Relaxed structures from a DFT study of N on C's site at the C core of the basal 30° Shockley partial in SiC (P63mc)

They can include metastable forms and reference structures, such as a clean host or a free molecule. Learned potentials proposed many of the starting structures, and made any amorphous part.

The defect in the dipole's cell (C447NSi448, charge -1), relaxed in r2SCAN:
896
Lattice="19.1785 -20.1684 -0.681 18.2296 20.1684 0.7312 0 0 12.3107" pbc="T T T"
Si 20.817 -2.199 0.132
C 15.383 -0.332 0.074
Si 11.767 0.236 0.098
C 17.268 -17.957 0.194
Si 20.838 -17.335 0.197
C 20.898 -5.353 0.242
Si 19.105 -4.728 0.228
C 19.053 -2.834 0.156
C 24.433 -2.8 0.185
Si 15.479 -2.218 0.186
Si 26.209 -2.137 0.197
C 15.551 -15.434 0.287
C 20.887 -15.443 0.251
Si 19.114 -14.809 0.261
C 19.141 -12.913 0.292
C 24.502 -12.929 0.316
Si 15.584 -12.285 0.325
Si 20.926 -12.291 0.293
C 15.592 -10.401 0.324
C 20.933 -10.398 0.303
Si 17.368 -9.77 0.302
Si 22.715 -9.764 0.325
C 17.361 -7.877 0.284
C 22.707 -7.861 0.318
Si 15.58 -7.255 0.298
Si 20.919 -7.244 0.284
C 15.559 -5.372 0.269
Si 13.775 -4.744 0.307
Si 24.474 -4.696 0.279
C 13.73 -2.857 0.264
C 13.805 -12.902 0.365
C 10.258 -10.386 0.428
C 26.288 -10.405 0.386
Si 12.036 -9.766 0.375
C 12.033 -7.884 0.356
Si 10.255 -7.266 0.414
Si 26.286 -7.213 0.393
C 10.253 -5.392 0.423
C 26.281 -5.3 0.36
Si 10.239 -2.265 0.439
Si 28.071 -9.772 0.452
C 28.067 -7.857 0.478
Si 8.486 -4.763 0.505
Si 29.895 -4.7 0.545
N 10.228 -0.506 0.465
C 31.673 -5.351 0.598
C 8.489 -2.881 0.563
C 29.939 -2.802 0.605
C 3.225 -2.841 0.668
Si 5.01 -2.216 0.653
Si 31.753 -2.192 0.691
C 5.093 -0.324 0.746
Si 8.672 0.231 0.71
C 31.878 -0.297 0.838
Si 3.338 0.311 0.775
Si 35.42 0.321 0.84
Si 30.141 0.345 0.911
C 3.428 2.202 0.876
Si 7.05 2.78 0.945
C 8.844 2.106 1.005
C 30.201 2.243 1.026
Si 33.739 2.846 0.963
C 7.09 4.681 1.001
Si 5.305 5.334 0.968
Si 7.112 7.856 1.043
Si 28.48 2.974 1.143
Si 10.694 5.286 1.123
Si 32.017 5.377 1.07
C 10.689 7.206 1.126
C 28.49 4.829 1.164
Si 26.71 5.424 1.241
C 26.709 7.301 1.233
Si 12.471 7.847 1.206
Si 28.488 7.91 1.173
C 12.464 9.751 1.217
Si 24.928 10.406 1.229
C 24.931 12.287 1.224
Si 12.472 12.921 1.249
C 24.999 2.254 1.316
C 12.494 4.671 1.255
C 23.183 4.754 1.322
Si 16.075 5.346 1.326
Si 21.404 5.374 1.342
C 16.053 7.244 1.283
C 21.385 7.266 1.31
Si 17.828 7.875 1.305
Si 23.155 7.9 1.285
C 17.818 9.765 1.293
C 23.151 9.779 1.267
Si 14.248 10.387 1.263
Si 19.597 10.4 1.294
C 14.253 12.289 1.283
C 19.604 12.293 1.302
Si 17.828 12.915 1.31
Si 23.161 12.915 1.271
C 17.852 14.805 1.342
C 23.177 14.797 1.302
Si 16.081 15.438 1.341
Si 21.414 15.435 1.339
Si 25.074 0.354 1.437
C 14.338 2.184 1.42
C 19.707 2.216 1.427
Si 12.512 2.766 1.35
Si 17.916 2.835 1.425
Si 23.224 2.866 1.372
C 17.866 4.725 1.357
C 16.131 17.334 1.402
Si 17.923 17.964 1.42
C 23.344 -0.297 1.525
Si 19.805 0.32 1.531
C 18 19.859 1.499
C 18.058 -0.322 1.568
Si 14.459 0.289 1.597
C 19.93 -17.959 1.722
Si 18.167 -17.329 1.741
C 16.393 -2.846 1.725
C 21.732 -2.822 1.693
Si 18.148 -2.21 1.681
Si 23.501 -2.181 1.689
C 12.697 -0.36 1.691
C 18.215 -15.439 1.795
Si 16.446 -14.804 1.825
Si 21.792 -14.815 1.8
C 21.818 -12.916 1.83
Si 18.252 -12.289 1.835
C 18.26 -10.401 1.84
Si 20.039 -9.768 1.839
C 14.698 -7.883 1.847
C 20.031 -7.872 1.824
Si 18.248 -7.252 1.816
C 18.226 -5.365 1.779
C 23.583 -5.335 1.82
Si 16.44 -4.738 1.789
Si 21.783 -4.718 1.775
C 27.207 -2.721 1.817
Si 12.838 -2.239 1.812
C 16.471 -12.912 1.855
Si 12.924 -12.272 1.914
Si 23.607 -12.296 1.853
C 12.928 -10.395 1.906
C 23.61 -10.397 1.87
Si 14.703 -9.77 1.867
Si 25.395 -9.762 1.915
C 25.389 -7.849 1.921
Si 12.917 -7.265 1.883
Si 23.598 -7.231 1.862
C 12.903 -5.387 1.867
Si 27.191 -4.655 1.905
Si 9.366 -9.767 1.974
C 9.364 -7.891 1.96
Si 7.592 -7.267 2.023
Si 28.966 -7.226 2.035
C 7.598 -5.393 2.049
Si 11.125 -4.764 1.955
C 11.09 -2.872 1.981
C 28.976 -5.319 2.052
Si 5.838 -4.745 2.111
Si 7.65 -2.248 2.143
Si 29.051 -2.159 2.145
Si 32.581 -4.723 2.161
C 5.867 -2.856 2.175
C 32.631 -2.826 2.229
Si 2.352 -2.207 2.219
Si 34.43 -2.201 2.268
C 7.77 -0.359 2.251
C 2.424 -0.312 2.294
Si 0.67 0.318 2.317
Si 6.005 0.289 2.302
Si 27.635 0.551 2.348
C 34.518 -0.306 2.367
Si 32.761 0.33 2.403
Si 4.342 2.821 2.435
C 29.273 -0.293 2.456
C 6.117 2.179 2.454
C 32.843 2.22 2.497
C 4.392 4.715 2.491
Si 9.779 2.719 2.628
Si 31.092 2.863 2.567
C 9.79 4.642 2.63
C 31.124 4.751 2.615
Si 8.001 5.304 2.564
C 8.008 7.219 2.587
C 27.62 2.37 2.706
Si 29.37 5.421 2.695
C 29.376 7.298 2.704
Si 9.793 7.844 2.655
C 9.787 9.753 2.681
Si 11.569 10.389 2.747
Si 25.852 2.92 2.825
C 25.828 4.793 2.799
Si 13.392 5.319 2.796
Si 24.054 5.399 2.845
C 13.375 7.226 2.759
C 24.044 7.284 2.822
Si 15.153 7.862 2.81
Si 20.494 7.886 2.847
Si 25.818 7.908 2.778
C 15.144 9.757 2.807
C 20.487 9.772 2.831
C 25.816 9.781 2.76
Si 16.925 10.393 2.83
Si 22.263 10.406 2.811
C 11.57 12.299 2.773
C 16.932 12.29 2.844
C 22.269 12.294 2.813
Si 15.153 12.914 2.832
Si 20.497 12.917 2.841
C 11.604 2.125 2.895
C 22.358 2.231 2.93
Si 15.237 2.819 2.946
C 15.192 4.711 2.866
C 20.528 4.737 2.893
Si 18.745 5.36 2.889
C 18.722 7.255 2.85
C 15.178 14.807 2.864
C 20.518 14.803 2.872
Si 18.751 15.437 2.89
C 18.795 17.331 2.948
C 26.055 -0.246 2.991
Si 22.447 0.336 3.045
C 17.041 2.205 2.973
Si 20.577 2.848 2.951
C 15.418 -0.336 3.128
C 20.703 -0.311 3.089
Si 17.155 0.309 3.086
C 19.054 -2.834 3.234
Si 20.815 -2.199 3.211
C 17.267 -17.956 3.27
Si 20.834 -17.333 3.275
C 20.886 -15.441 3.329
Si 19.113 -14.809 3.339
C 15.569 -5.379 3.345
C 20.898 -5.354 3.32
Si 19.106 -4.729 3.306
C 13.757 -2.874 3.332
C 24.449 -2.787 3.262
Si 15.498 -2.224 3.256
Si 26.236 -2.117 3.281
Si 11.79 0.237 3.279
C 15.552 -15.433 3.363
C 13.806 -12.903 3.442
C 19.14 -12.913 3.369
C 24.499 -12.924 3.394
Si 15.585 -12.287 3.401
Si 20.926 -12.29 3.37
C 15.594 -10.404 3.4
C 20.932 -10.398 3.381
Si 17.37 -9.772 3.379
Si 22.715 -9.764 3.403
C 12.035 -7.894 3.433
C 17.365 -7.88 3.361
C 22.707 -7.863 3.396
Si 15.585 -7.261 3.376
Si 20.919 -7.244 3.362
C 26.283 -5.3 3.436
Si 13.788 -4.761 3.384
Si 24.48 -4.69 3.356
C 10.256 -10.388 3.505
C 26.288 -10.405 3.464
Si 12.037 -9.773 3.452
Si 28.071 -9.771 3.53
Si 10.253 -7.287 3.488
Si 26.286 -7.213 3.47
C 10.249 -5.423 3.496
C 28.067 -7.857 3.555
Si 8.479 -4.787 3.591
Si 29.894 -4.701 3.627
Si 10.235 -2.323 3.605
C 31.672 -5.351 3.676
C 8.474 -2.916 3.657
C 3.215 -2.844 3.744
C 29.935 -2.804 3.695
Si 4.996 -2.218 3.731
Si 31.748 -2.187 3.776
C 5.066 -0.325 3.81
Si 3.321 0.312 3.844
C 31.859 -0.293 3.935
Si 8.585 0.256 3.874
Si 35.421 0.322 3.916
Si 30.102 0.353 4.007
C 3.422 2.203 3.953
Si 7.034 2.798 4.032
Si 33.739 2.847 4.039
Si 5.3 5.341 4.047
C 8.81 2.136 4.096
C 30.204 2.241 4.111
C 7.081 4.694 4.08
Si 32.018 5.376 4.147
Si 7.112 7.857 4.121
C 10.218 -0.513 4.159
Si 28.474 2.93 4.23
C 28.486 4.804 4.246
Si 10.699 5.289 4.2
C 10.691 7.208 4.202
C 12.504 4.683 4.328
Si 26.712 5.418 4.319
C 26.709 7.297 4.31
Si 12.473 7.848 4.283
Si 28.487 7.91 4.251
C 12.465 9.751 4.294
C 23.15 9.779 4.344
Si 14.249 10.387 4.34
Si 24.928 10.405 4.306
C 24.93 12.286 4.301
Si 12.472 12.921 4.327
Si 23.16 12.913 4.348
C 24.999 2.263 4.39
Si 12.536 2.785 4.422
Si 23.224 2.867 4.447
C 17.866 4.725 4.435
C 23.182 4.755 4.4
Si 16.076 5.346 4.404
Si 21.404 5.374 4.42
C 16.053 7.244 4.361
C 21.384 7.266 4.388
Si 17.827 7.875 4.382
Si 23.154 7.899 4.362
C 17.818 9.765 4.371
Si 19.597 10.4 4.371
C 14.253 12.29 4.361
C 19.604 12.293 4.379
Si 17.828 12.915 4.388
C 17.852 14.804 4.419
C 23.174 14.794 4.379
Si 16.081 15.438 4.418
Si 21.411 15.433 4.417
Si 25.113 0.371 4.498
C 14.361 2.188 4.491
C 19.708 2.216 4.505
Si 17.917 2.835 4.503
C 16.131 17.333 4.479
Si 17.921 17.964 4.496
C 18.056 -0.32 4.65
C 23.363 -0.288 4.587
Si 19.803 0.32 4.611
C 17.998 19.859 4.574
C 12.853 -0.372 4.733
Si 14.542 0.292 4.654
C 19.927 -17.958 4.8
Si 18.165 -17.329 4.819
C 16.396 -2.846 4.805
C 21.735 -2.819 4.769
Si 18.15 -2.209 4.761
Si 23.505 -2.173 4.762
C 18.213 -15.439 4.873
Si 16.445 -14.804 4.903
Si 21.789 -14.812 4.879
C 16.47 -12.912 4.933
C 21.817 -12.913 4.908
Si 18.251 -12.289 4.913
Si 23.607 -12.295 4.931
C 18.26 -10.402 4.918
C 23.61 -10.397 4.949
Si 14.708 -9.777 4.945
Si 20.039 -9.768 4.917
C 14.709 -7.896 4.924
C 20.032 -7.872 4.903
Si 18.248 -7.253 4.894
Si 23.599 -7.231 4.938
C 12.932 -5.424 4.942
C 18.228 -5.365 4.857
C 23.584 -5.335 4.894
Si 16.442 -4.739 4.868
Si 21.784 -4.716 4.852
C 27.198 -2.731 4.898
Si 12.879 -2.266 4.876
Si 12.924 -12.273 4.991
C 12.93 -10.397 4.984
Si 25.395 -9.762 4.993
C 9.364 -7.896 5.041
C 25.389 -7.848 4.999
Si 12.932 -7.287 4.961
Si 11.157 -4.84 5.02
Si 27.189 -4.659 4.983
C 11.172 -3.014 5.022
Si 9.365 -9.77 5.054
Si 7.59 -7.273 5.105
Si 28.966 -7.228 5.113
C 7.592 -5.403 5.131
C 28.973 -5.323 5.131
Si 5.831 -4.752 5.189
Si 32.583 -4.724 5.238
Si 7.608 -2.245 5.215
Si 29.022 -2.148 5.224
C 5.843 -2.867 5.251
C 32.636 -2.828 5.305
Si 2.348 -2.207 5.297
Si 34.434 -2.201 5.345
C 7.617 -0.357 5.33
C 2.418 -0.312 5.372
C 34.526 -0.306 5.442
Si 0.665 0.319 5.395
Si 5.928 0.299 5.385
C 29.161 -0.262 5.517
Si 32.774 0.331 5.473
C 6.096 2.187 5.532
Si 4.332 2.829 5.515
C 32.847 2.221 5.574
Si 31.096 2.865 5.641
C 4.386 4.721 5.569
Si 8.004 5.304 5.641
Si 9.799 2.725 5.697
C 9.797 4.647 5.707
C 31.126 4.753 5.692
C 8.009 7.22 5.665
Si 9.794 7.845 5.732
C 27.591 2.374 5.779
Si 29.371 5.423 5.764
C 13.375 7.229 5.838
C 29.377 7.299 5.779
C 9.788 9.754 5.758
C 25.815 9.78 5.837
Si 11.57 10.389 5.824
C 10.252 -0.522 5.911
Si 25.837 2.93 5.9
C 15.192 4.713 5.945
C 25.822 4.799 5.878
Si 13.394 5.324 5.877
Si 24.051 5.402 5.923
C 18.721 7.255 5.928
C 24.042 7.286 5.899
Si 15.154 7.863 5.888
Si 20.494 7.885 5.925
Si 25.817 7.907 5.855
C 15.144 9.758 5.885
C 20.487 9.771 5.909
Si 16.926 10.393 5.908
Si 22.263 10.405 5.889
C 11.57 12.298 5.851
C 16.932 12.29 5.922
C 22.269 12.293 5.891
Si 15.153 12.914 5.91
Si 20.497 12.916 5.919
C 15.179 14.806 5.941
C 25.948 -0.284 6.047
C 11.644 2.15 5.953
C 22.361 2.231 6.008
Si 15.24 2.821 6.026
Si 20.578 2.847 6.03
C 20.529 4.736 5.971
Si 18.745 5.36 5.967
C 20.516 14.802 5.951
Si 18.75 15.437 5.968
C 18.792 17.33 6.026
Si 22.457 0.336 6.115
Si 27.59 0.555 6.143
C 17.043 2.207 6.053
C 15.423 -0.332 6.224
C 20.709 -0.31 6.167
Si 11.883 0.255 6.193
Si 17.158 0.311 6.177
C 17.267 -17.956 6.349
C 19.055 -2.833 6.314
C 24.432 -2.8 6.341
Si 15.502 -2.22 6.339
Si 20.818 -2.198 6.289
Si 20.831 -17.331 6.353
C 15.551 -15.434 6.442
C 20.884 -15.44 6.407
Si 19.112 -14.808 6.417
C 19.14 -12.912 6.448
Si 20.925 -12.289 6.449
C 17.366 -7.881 6.439
Si 20.919 -7.244 6.44
C 15.571 -5.379 6.424
C 20.899 -5.353 6.398
Si 19.106 -4.728 6.385
Si 24.473 -4.696 6.434
C 13.762 -2.872 6.416
Si 26.208 -2.137 6.353
C 13.805 -12.903 6.521
C 24.502 -12.927 6.471
Si 15.585 -12.288 6.481
C 15.594 -10.405 6.481
C 20.932 -10.398 6.459
C 26.288 -10.405 6.541
Si 12.038 -9.774 6.532
Si 17.37 -9.772 6.458
Si 22.715 -9.763 6.48
C 12.036 -7.896 6.512
C 22.707 -7.861 6.474
Si 15.586 -7.262 6.454
Si 26.285 -7.213 6.549
C 26.281 -5.3 6.515
Si 13.79 -4.76 6.462
Si 10.266 -2.323 6.507
C 10.257 -10.389 6.585
Si 28.072 -9.771 6.608
C 28.067 -7.857 6.634
Si 10.253 -7.288 6.571
C 10.251 -5.427 6.572
Si 8.485 -4.778 6.659
Si 29.895 -4.7 6.7
C 8.491 -2.902 6.705
C 31.673 -5.351 6.753
C 3.211 -2.845 6.823
C 29.94 -2.802 6.76
Si 4.988 -2.217 6.81
Si 31.753 -2.192 6.847
Si 8.682 0.222 6.814
C 5.035 -0.325 6.899
Si 3.306 0.315 6.931
C 31.879 -0.297 6.994
Si 35.419 0.321 6.997
C 3.416 2.206 7.032
Si 30.142 0.345 7.067
Si 7.052 2.777 7.101
Si 33.738 2.846 7.119
Si 5.305 5.335 7.123
C 8.847 2.107 7.156
C 30.202 2.243 7.182
C 7.09 4.682 7.155
Si 32.017 5.376 7.226
Si 7.113 7.857 7.198
Si 28.48 2.973 7.298
C 28.49 4.829 7.32
Si 10.7 5.292 7.28
C 10.691 7.211 7.28
Si 28.487 7.908 7.329
C 12.503 4.689 7.408
Si 26.71 5.423 7.397
C 16.052 7.245 7.44
C 26.708 7.299 7.388
Si 12.473 7.848 7.362
Si 23.154 7.899 7.441
C 12.465 9.752 7.372
C 17.818 9.765 7.449
C 23.15 9.778 7.423
Si 14.249 10.387 7.418
Si 19.597 10.4 7.449
Si 24.927 10.403 7.385
C 14.253 12.29 7.439
C 24.929 12.283 7.382
Si 12.473 12.921 7.405
Si 23.16 12.912 7.428
C 24.999 2.254 7.472
Si 12.535 2.792 7.5
Si 23.223 2.866 7.528
C 17.865 4.726 7.514
C 23.182 4.754 7.478
Si 16.074 5.346 7.483
Si 21.404 5.373 7.499
C 21.384 7.266 7.466
Si 17.827 7.875 7.46
C 19.604 12.293 7.458
Si 17.828 12.915 7.466
C 17.852 14.804 7.498
C 23.172 14.791 7.459
Si 16.081 15.438 7.496
Si 21.409 15.432 7.495
Si 25.073 0.354 7.593
C 14.355 2.191 7.569
C 19.707 2.216 7.584
Si 17.916 2.835 7.583
C 16.13 17.334 7.558
Si 17.921 17.964 7.576
C 18.056 -0.32 7.734
C 23.344 -0.297 7.682
Si 14.483 0.294 7.729
Si 19.804 0.321 7.692
C 17.999 19.86 7.656
Si 18.148 -2.208 7.842
Si 23.501 -2.181 7.845
C 12.747 -0.353 7.789
C 19.928 -17.958 7.879
Si 18.166 -17.328 7.897
C 18.227 -5.364 7.936
Si 16.44 -4.736 7.948
Si 21.783 -4.718 7.931
C 16.394 -2.844 7.888
C 21.731 -2.822 7.851
Si 12.844 -2.238 7.94
C 18.214 -15.438 7.951
Si 16.446 -14.804 7.981
Si 21.792 -14.814 7.955
C 16.47 -12.912 8.012
C 21.818 -12.914 7.985
Si 18.252 -12.289 7.992
Si 23.607 -12.296 8.008
C 18.26 -10.401 7.997
C 23.61 -10.397 8.026
Si 14.705 -9.772 8.023
Si 20.039 -9.767 7.995
C 14.701 -7.886 8.001
C 20.032 -7.871 7.981
Si 12.922 -7.27 8.037
Si 18.248 -7.251 7.972
Si 23.598 -7.231 8.017
C 12.913 -5.397 8.018
C 23.583 -5.335 7.975
C 27.207 -2.721 7.972
Si 12.924 -12.272 8.071
C 12.928 -10.396 8.064
Si 9.366 -9.767 8.134
Si 25.395 -9.762 8.071
C 9.365 -7.892 8.122
C 25.388 -7.849 8.077
Si 11.137 -4.776 8.083
Si 27.191 -4.655 8.06
C 11.118 -2.908 8.063
Si 7.592 -7.267 8.181
Si 28.966 -7.226 8.19
C 7.598 -5.396 8.204
C 28.976 -5.319 8.208
Si 5.838 -4.745 8.263
Si 32.581 -4.723 8.317
C 5.861 -2.86 8.32
Si 7.643 -2.236 8.277
Si 29.051 -2.159 8.301
C 7.7 -0.355 8.348
C 32.631 -2.825 8.385
Si 2.349 -2.207 8.377
Si 34.431 -2.201 8.424
Si 5.975 0.291 8.43
C 2.418 -0.312 8.459
C 34.518 -0.306 8.524
Si 0.667 0.319 8.478
Si 27.635 0.551 8.504
C 29.274 -0.293 8.611
Si 32.761 0.33 8.559
C 6.109 2.181 8.603
Si 4.34 2.824 8.588
C 4.39 4.717 8.645
C 32.844 2.22 8.653
Si 31.092 2.863 8.723
Si 8.005 5.302 8.717
C 8.008 7.219 8.742
Si 9.797 2.713 8.771
C 9.795 4.644 8.781
C 31.124 4.751 8.771
Si 9.793 7.844 8.81
C 9.788 9.753 8.836
C 27.62 2.37 8.861
Si 29.37 5.421 8.851
C 13.374 7.227 8.918
C 29.376 7.298 8.86
Si 25.818 7.908 8.934
C 25.816 9.781 8.916
Si 11.57 10.389 8.902
C 11.57 12.299 8.929
C 11.635 2.161 9.029
Si 25.852 2.92 8.981
C 15.189 4.711 9.024
C 20.528 4.737 9.049
C 25.828 4.793 8.954
Si 13.391 5.321 8.958
Si 18.744 5.36 9.046
Si 24.054 5.399 9.001
C 18.721 7.255 9.006
C 24.044 7.284 8.977
Si 15.153 7.862 8.967
Si 20.493 7.885 9.002
C 15.144 9.757 8.963
C 20.486 9.771 8.987
Si 16.925 10.393 8.986
Si 22.263 10.406 8.967
C 16.932 12.29 9
C 22.269 12.293 8.97
Si 15.153 12.914 8.988
Si 20.497 12.917 8.998
C 15.178 14.807 9.02
C 20.517 14.802 9.03
Si 18.75 15.437 9.047
C 26.055 -0.246 9.146
C 17.036 2.205 9.132
C 22.357 2.231 9.086
Si 15.233 2.818 9.106
Si 20.576 2.848 9.108
C 18.794 17.33 9.105
C 20.7 -0.311 9.248
Si 22.445 0.336 9.202
C 15.385 -0.33 9.298
Si 11.789 0.262 9.297
Si 17.136 0.309 9.252
C 17.268 -17.956 9.427
Si 20.837 -17.334 9.43
C 19.051 -2.833 9.394
C 24.449 -2.787 9.417
Si 15.481 -2.217 9.415
Si 20.814 -2.199 9.368
Si 26.236 -2.117 9.436
C 15.552 -15.433 9.52
C 20.887 -15.442 9.484
Si 19.114 -14.809 9.495
C 19.141 -12.913 9.525
C 24.5 -12.926 9.549
Si 20.926 -12.29 9.526
C 20.932 -10.398 9.537
Si 17.369 -9.77 9.536
C 17.362 -7.878 9.517
Si 15.581 -7.256 9.531
Si 20.919 -7.244 9.518
C 15.561 -5.372 9.501
C 20.897 -5.353 9.477
Si 13.777 -4.746 9.537
Si 19.104 -4.728 9.463
Si 24.48 -4.69 9.511
C 13.734 -2.858 9.488
C 10.21 -0.475 9.464
C 13.806 -12.902 9.599
Si 15.585 -12.286 9.559
C 15.592 -10.402 9.558
C 26.288 -10.405 9.619
Si 12.037 -9.767 9.609
Si 22.715 -9.765 9.558
C 12.034 -7.886 9.589
C 22.706 -7.863 9.552
Si 10.257 -7.266 9.645
Si 26.286 -7.213 9.625
C 10.255 -5.395 9.648
C 26.283 -5.3 9.591
Si 10.234 -2.249 9.618
C 10.257 -10.385 9.663
Si 28.071 -9.771 9.685
C 28.067 -7.857 9.711
Si 8.484 -4.765 9.735
C 31.672 -5.352 9.832
Si 29.894 -4.701 9.783
C 8.481 -2.9 9.787
C 3.222 -2.842 9.9
C 29.935 -2.804 9.85
Si 5.007 -2.217 9.882
Si 31.748 -2.187 9.932
Si 8.664 0.245 9.915
C 5.085 -0.325 9.971
Si 3.334 0.311 10.006
C 31.859 -0.293 10.09
Si 35.422 0.321 10.074
C 3.426 2.202 10.109
Si 30.102 0.353 10.162
C 8.826 2.134 10.235
Si 7.048 2.789 10.175
Si 33.739 2.847 10.196
C 7.084 4.69 10.232
Si 5.303 5.338 10.2
C 30.204 2.241 10.266
Si 32.018 5.377 10.303
Si 7.112 7.856 10.275
Si 28.474 2.93 10.385
C 28.486 4.805 10.401
Si 10.697 5.288 10.354
C 10.69 7.208 10.358
Si 12.471 7.847 10.441
Si 28.487 7.912 10.407
C 24.999 2.263 10.546
C 12.498 4.68 10.492
Si 26.712 5.418 10.475
C 16.052 7.243 10.518
C 21.385 7.267 10.543
C 26.71 7.298 10.466
Si 17.827 7.875 10.538
Si 23.154 7.9 10.518
C 12.465 9.751 10.45
C 17.818 9.765 10.527
C 23.151 9.779 10.5
Si 14.248 10.387 10.496
Si 19.597 10.4 10.527
Si 24.928 10.407 10.463
C 14.253 12.289 10.517
C 19.604 12.293 10.536
C 24.931 12.288 10.459
Si 12.472 12.921 10.483
Si 17.828 12.915 10.544
Si 23.161 12.915 10.505
C 23.177 14.796 10.535
Si 12.522 2.775 10.577
Si 23.224 2.867 10.602
C 17.864 4.725 10.592
C 23.183 4.755 10.555
Si 16.073 5.345 10.561
Si 21.404 5.375 10.575
C 17.853 14.804 10.576
Si 16.082 15.438 10.574
Si 21.414 15.435 10.572
C 16.132 17.333 10.635
C 23.364 -0.288 10.742
Si 25.113 0.371 10.653
C 14.346 2.189 10.653
C 19.704 2.216 10.662
Si 17.912 2.834 10.661
Si 17.923 17.964 10.654
C 18 19.859 10.735
C 18.041 -0.321 10.809
Si 14.468 0.293 10.825
Si 19.795 0.32 10.769
C 21.736 -2.82 10.925
Si 18.14 -2.209 10.918
Si 23.506 -2.174 10.917
C 12.737 -0.35 10.901
C 19.932 -17.96 10.956
Si 18.168 -17.33 10.974
C 18.215 -15.44 11.028
Si 21.793 -14.815 11.033
Si 18.245 -7.25 11.05
C 18.222 -5.363 11.013
C 23.584 -5.335 11.05
Si 16.434 -4.734 11.025
Si 21.785 -4.716 11.007
C 16.382 -2.842 10.964
Si 12.835 -2.229 11.028
Si 16.446 -14.805 11.059
C 16.47 -12.911 11.089
C 21.818 -12.915 11.063
Si 12.924 -12.27 11.147
Si 18.252 -12.289 11.069
Si 23.608 -12.297 11.086
C 12.928 -10.393 11.14
C 18.26 -10.401 11.074
C 23.611 -10.397 11.104
Si 14.703 -9.768 11.1
Si 20.039 -9.767 11.072
Si 25.395 -9.762 11.148
C 14.698 -7.882 11.079
C 20.03 -7.871 11.058
Si 12.918 -7.261 11.115
Si 23.599 -7.231 11.093
C 12.906 -5.385 11.098
Si 27.189 -4.659 11.138
C 27.198 -2.731 11.053
Si 9.367 -9.761 11.209
C 9.367 -7.882 11.197
C 25.389 -7.848 11.154
Si 11.13 -4.757 11.175
C 11.1 -2.886 11.181
Si 7.593 -7.263 11.259
Si 28.965 -7.228 11.268
C 7.6 -5.39 11.284
C 28.973 -5.323 11.286
Si 5.84 -4.743 11.342
Si 32.583 -4.724 11.394
C 5.866 -2.857 11.403
Si 7.644 -2.234 11.353
Si 29.022 -2.148 11.379
C 32.636 -2.828 11.46
Si 2.357 -2.207 11.453
Si 34.433 -2.201 11.501
C 2.433 -0.312 11.533
C 7.729 -0.349 11.467
Si 5.997 0.293 11.525
C 34.525 -0.306 11.598
Si 0.675 0.318 11.554
Si 32.773 0.331 11.628
C 29.161 -0.262 11.672
C 6.114 2.182 11.683
C 32.847 2.221 11.73
Si 4.344 2.823 11.667
C 4.391 4.716 11.723
Si 9.78 2.725 11.84
Si 31.096 2.865 11.797
C 31.126 4.753 11.848
Si 8.001 5.304 11.793
C 8.007 7.219 11.82
C 27.591 2.374 11.935
C 9.791 4.645 11.861
Si 29.371 5.424 11.92
C 29.377 7.3 11.934
Si 9.793 7.843 11.888
C 9.787 9.752 11.914
C 25.822 4.8 12.033
Si 13.389 5.317 12.035
C 13.374 7.225 11.996
Si 15.152 7.861 12.045
Si 25.819 7.91 12.01
C 15.143 9.757 12.041
C 25.818 9.784 11.993
Si 11.569 10.389 11.98
Si 22.264 10.406 12.044
C 11.569 12.298 12.006
C 22.269 12.294 12.047
C 11.6 2.124 12.115
Si 25.837 2.931 12.055
C 15.188 4.709 12.103
C 20.529 4.737 12.126
Si 18.745 5.36 12.122
Si 24.051 5.403 12.078
C 18.722 7.255 12.083
C 24.043 7.287 12.055
Si 20.494 7.886 12.08
C 20.487 9.772 12.064
Si 16.925 10.393 12.063
C 16.932 12.29 12.077
Si 15.153 12.913 12.065
Si 20.497 12.918 12.075
C 15.179 14.806 12.097
C 20.519 14.804 12.107
Si 18.752 15.437 12.124
C 25.948 -0.284 12.202
C 17.033 2.205 12.211
C 22.361 2.231 12.162
Si 15.229 2.816 12.184
Si 20.578 2.847 12.184
C 18.798 17.332 12.182
C 20.709 -0.311 12.319
Si 17.134 0.309 12.333
Si 22.457 0.336 12.268
Si 27.59 0.555 12.298
